Relaxed surfaces of HgLiB3Si3O12 (P-1)

Miller indices refer to the conventional cell with roughly a = 8.3 Å, b = 8.2 Å, c = 7.1 Å, alpha = 89.4°, beta = 98.5°, gamma = 119.7°. A slab's termination, or an adsorbate's site, needn't be the most stable one. Unless it was free, the lattice is the bulk crystal's, which may come from another functional.

A (001) slab with H2O added as an adsorbate (12 B, 2 H, 4 Hg, 4 Li, 49 O and 12 Si atoms), relaxed in r2SCAN with the first 23 atoms held:
83
Lattice="8.3374 0 0 -4.1358 7.2411 0 0 0 28.2631" pbc="T T F"
Hg 0.452 5.166 6.608
Li 0.425 0.33 6.859
O 2.077 1.381 7.248
O 0.465 3.093 7.205
O 2.783 3.706 7.23
O -2.002 3.865 7.238
O -1.356 6.174 7.216
O 2.228 6.233 7.201
O 4.693 0.701 7.251
O 7.051 1.243 7.279
O 4.691 5.636 7.289
B 5.994 0.361 7.79
B 1.848 2.736 7.754
B -2.359 5.154 7.788
Si 3.229 0.409 7.853
Si -1.032 2.737 7.859
Si 3.267 5.11 7.871
O 6.01 0.281 9.205
O 1.802 2.752 9.176
O -2.294 5.183 9.206
O 3.187 0.364 9.43
O -0.982 2.763 9.436
O 3.205 5.164 9.444
Si 1.781 2.803 10.739
B 3.224 0.266 10.828
Si 5.987 0.307 10.784
B -0.973 2.676 10.846
Si -2.382 5.174 10.778
B 3.213 5.153 10.871
O 2.842 1.685 11.411
O 6.346 1.789 11.374
O 0.358 2.305 11.366
O -1.269 4.094 11.398
O 2.181 4.225 11.391
O 4.526 4.712 11.379
O 2.932 6.503 11.447
O -1.968 6.638 11.383
O 0.375 7.165 11.375
Li 1.104 0.745 12.361
Hg 4.23 2.47 12.807
Hg -0.025 4.783 12.945
Li 3.09 6.494 13.402
O 1.275 0.742 14.306
O 1.375 5.567 14.322
O 3.829 0.083 14.374
O 6.178 0.615 14.393
O -0.316 2.536 14.37
O 2.029 3.017 14.368
O 5.475 3.157 14.357
O 3.851 4.942 14.419
O -2.139 5.458 14.388
B 0.994 2.09 14.884
B 5.186 4.57 14.916
B 0.977 6.98 14.93
Si 6.593 2.083 14.973
Si 2.416 4.442 15.023
Si -1.78 6.943 14.973
O 0.989 2.062 16.312
O 5.232 4.468 16.332
O 1 6.865 16.317
O 6.523 2.146 16.551
O 2.352 4.497 16.578
O -1.82 6.974 16.553
B 6.538 1.962 17.934
Si 0.938 2.151 17.882
Si 5.115 4.54 17.894
Si 0.96 6.853 17.9
B 2.345 4.497 18.014
B -1.779 6.881 17.962
O 5.527 1.089 18.457
O -0.494 1.592 18.464
O 1.356 3.559 18.529
O 3.688 4.103 18.506
O 2.105 5.868 18.511
O -2.877 6.02 18.475
O -0.503 6.522 18.503
O 2.024 1.054 18.555
O 6.168 3.4 18.594
Li 3.73 6.89 18.906
H 5.879 3.22 19.549
Hg 3.467 1.915 19.77
O 4.933 2.798 20.86
H 5.348 2.122 21.406

A (001) slab with H2O added as an adsorbate (12 B, 2 H, 4 Hg, 4 Li, 49 O and 12 Si atoms), relaxed in r2SCAN with the first 23 atoms held:
83
Lattice="8.3374 0 0 -4.1358 7.2411 0 0 0 28.2631" pbc="T T F"
Hg 0.452 5.166 6.608
Li 0.425 0.33 6.859
O 2.077 1.381 7.248
O 0.465 3.093 7.205
O 2.783 3.706 7.23
O -2.002 3.865 7.238
O -1.356 6.174 7.216
O 2.228 6.233 7.201
O 4.693 0.701 7.251
O 7.051 1.243 7.279
O 4.691 5.636 7.289
B 5.994 0.361 7.79
B 1.848 2.736 7.754
B -2.359 5.154 7.788
Si 3.229 0.409 7.853
Si -1.032 2.737 7.859
Si 3.267 5.11 7.871
O 6.01 0.281 9.205
O 1.802 2.752 9.176
O -2.294 5.183 9.206
O 3.187 0.364 9.43
O -0.982 2.763 9.436
O 3.205 5.164 9.444
Si 1.781 2.804 10.739
B 3.224 0.266 10.828
Si 5.987 0.307 10.784
B -0.973 2.676 10.846
Si -2.382 5.175 10.778
B 3.213 5.152 10.871
O 2.842 1.685 11.411
O 6.347 1.789 11.374
O 0.358 2.306 11.366
O -1.268 4.094 11.398
O 2.181 4.225 11.391
O 4.526 4.712 11.378
O 2.931 6.503 11.446
O -1.968 6.638 11.383
O 0.375 7.165 11.375
Li 1.107 0.747 12.365
Hg 4.235 2.471 12.801
Hg -0.029 4.778 12.951
Li 3.089 6.495 13.397
O 1.274 0.743 14.315
O 1.368 5.564 14.334
O 3.831 0.083 14.379
O 6.176 0.613 14.383
O -0.318 2.535 14.377
O 2.026 3.017 14.372
O 5.475 3.156 14.353
O 3.847 4.941 14.4
O -2.141 5.46 14.383
B 0.992 2.093 14.889
B 5.181 4.57 14.91
B 0.981 6.981 14.929
Si 6.589 2.079 14.978
Si 2.42 4.443 15.022
Si -1.779 6.941 14.973
O 0.992 2.072 16.319
O 5.205 4.479 16.32
O 1.012 6.873 16.322
O 6.512 2.108 16.551
O 2.374 4.495 16.581
O -1.804 6.968 16.555
Si 0.929 2.152 17.888
Si 5.19 4.498 17.893
Si 0.978 6.86 17.902
B 6.53 2.061 17.964
B 2.367 4.5 18.009
B -1.773 6.865 17.962
O 5.523 1.101 18.492
O -0.495 1.607 18.477
O 1.397 3.551 18.54
O 3.722 4.104 18.518
O 2.128 5.872 18.508
O -2.85 5.997 18.472
O -0.486 6.537 18.512
O 1.999 1.034 18.56
O 6.202 3.392 18.559
Li 3.771 6.897 18.816
Hg 3.573 1.987 19.551
H 5.736 3.111 20.004
O 5.189 2.793 20.823
H 5.695 2.05 21.174

A (001) slab with NH3 added as an adsorbate (12 B, 3 H, 4 Hg, 4 Li, 1 N, 48 O and 12 Si atoms), relaxed in r2SCAN with the first 23 atoms held:
84
Lattice="8.3374 0 0 -4.1358 7.2411 0 0 0 28.2631" pbc="T T F"
Hg 0.452 5.166 6.608
Li 0.425 0.33 6.859
O 2.077 1.381 7.248
O 0.465 3.093 7.205
O 2.783 3.706 7.23
O -2.002 3.865 7.238
O -1.356 6.174 7.216
O 2.228 6.233 7.201
O 4.693 0.701 7.251
O 7.051 1.243 7.279
O 4.691 5.636 7.289
B 5.994 0.361 7.79
B 1.848 2.736 7.754
B -2.359 5.154 7.788
Si 3.229 0.409 7.853
Si -1.032 2.737 7.859
Si 3.267 5.11 7.871
O 6.01 0.281 9.205
O 1.802 2.752 9.176
O -2.294 5.183 9.206
O 3.187 0.364 9.43
O -0.982 2.763 9.436
O 3.205 5.164 9.444
Si 1.779 2.803 10.739
B 3.222 0.267 10.829
Si 5.984 0.306 10.784
B -0.976 2.675 10.846
Si -2.384 5.174 10.778
B 3.212 5.152 10.871
O 2.84 1.685 11.411
O 6.344 1.788 11.373
O 0.356 2.305 11.367
O -1.271 4.093 11.398
O 2.179 4.225 11.391
O 4.524 4.712 11.379
O 2.929 6.502 11.446
O -1.971 6.638 11.382
O 0.373 7.164 11.376
Li 1.098 0.741 12.362
Hg 4.23 2.469 12.801
Hg -0.034 4.773 12.954
Li 3.079 6.492 13.397
O 1.267 0.74 14.317
O 1.358 5.559 14.341
O 3.823 0.08 14.381
O 6.168 0.607 14.383
O -0.326 2.53 14.375
O 2.017 3.016 14.373
O 5.468 3.153 14.354
O 3.837 4.937 14.397
O -2.15 5.456 14.382
B 0.984 2.09 14.886
B 5.17 4.567 14.91
B 0.973 6.976 14.932
Si 6.58 2.074 14.978
Si 2.412 4.439 15.026
Si -1.787 6.936 14.972
O 0.986 2.07 16.318
O 5.186 4.48 16.319
O 1.002 6.871 16.326
O 6.505 2.094 16.549
O 2.367 4.492 16.586
O -1.811 6.959 16.556
Si 0.919 2.159 17.885
Si 5.181 4.484 17.893
Si 0.973 6.869 17.906
B 6.516 2.066 17.967
B 2.368 4.499 18.015
B -1.778 6.855 17.958
O 5.512 1.106 18.499
O -0.499 1.606 18.477
O 6.207 3.395 18.542
O 1.39 3.551 18.548
O 3.715 4.104 18.526
O 2.119 5.874 18.513
O -2.856 5.991 18.474
O -0.493 6.536 18.518
O 1.997 1.038 18.55
Li 3.763 6.902 18.735
Hg 3.5 1.927 19.64
H 5.666 3.067 20.122
N 5.026 2.731 20.89
H 5.499 2.036 21.454
H 4.732 3.508 21.468

A (001) slab (12 B, 4 Hg, 4 Li, 48 O and 12 Si atoms), relaxed in r2SCAN with the first 23 atoms held:
80
Lattice="8.3374 0 0 -4.1358 7.2411 0 0 0 28.2631" pbc="T T F"
Hg 0.452 5.166 6.608
Li 0.425 0.33 6.859
O 2.077 1.381 7.248
O 0.465 3.093 7.205
O 2.783 3.706 7.23
O -2.002 3.865 7.238
O -1.356 6.174 7.216
O 2.228 6.233 7.201
O 4.693 0.701 7.251
O 7.051 1.243 7.279
O 4.691 5.636 7.289
B 5.994 0.361 7.79
B 1.848 2.736 7.754
B -2.359 5.154 7.788
Si 3.229 0.409 7.853
Si -1.032 2.737 7.859
Si 3.267 5.11 7.871
O 6.01 0.281 9.205
O 1.802 2.752 9.176
O -2.294 5.183 9.206
O 3.187 0.364 9.43
O -0.982 2.763 9.436
O 3.205 5.164 9.444
Si 1.782 2.805 10.739
B 3.225 0.266 10.828
Si 5.987 0.307 10.784
B -0.973 2.675 10.846
Si -2.381 5.175 10.778
B 3.213 5.153 10.87
O 2.843 1.686 11.412
O 6.346 1.79 11.373
O 0.359 2.306 11.366
O -1.267 4.094 11.399
O 2.181 4.226 11.392
O 4.527 4.713 11.378
O 2.932 6.503 11.445
O -1.967 6.638 11.383
O 0.375 7.166 11.375
Li 1.114 0.75 12.363
Hg 4.242 2.478 12.795
Hg -0.032 4.774 12.961
Li 3.094 6.5 13.392
O 1.277 0.747 14.313
O 1.367 5.564 14.346
O 3.834 0.084 14.383
O 6.177 0.611 14.375
O -0.318 2.538 14.381
O 2.027 3.024 14.368
O 5.475 3.156 14.36
O 3.85 4.944 14.39
O -2.138 5.46 14.386
B 0.995 2.097 14.888
B 5.181 4.574 14.912
B 0.985 6.982 14.929
Si 6.589 2.075 14.979
Si 2.428 4.446 15.019
Si -1.778 6.944 14.974
O 1.002 2.086 16.315
O 5.189 4.487 16.322
O 1.022 6.885 16.328
O 6.502 2.066 16.551
O 2.408 4.498 16.582
O -1.801 6.97 16.553
Si 0.94 2.139 17.888
Si 5.24 4.513 17.898
Si 0.98 6.841 17.905
B 6.568 2.096 17.97
B 2.36 4.514 18.004
B -1.785 6.889 17.968
O 5.563 1.076 18.541
O -0.483 1.614 18.469
O 6.21 3.384 18.518
O 1.424 3.544 18.527
O 2.131 5.868 18.51
O -2.843 6.007 18.478
O -0.485 6.549 18.506
O 1.98 1.017 18.558
O 3.743 4.157 18.554
Li 3.785 6.918 18.9
Hg 3.755 2.083 19.149
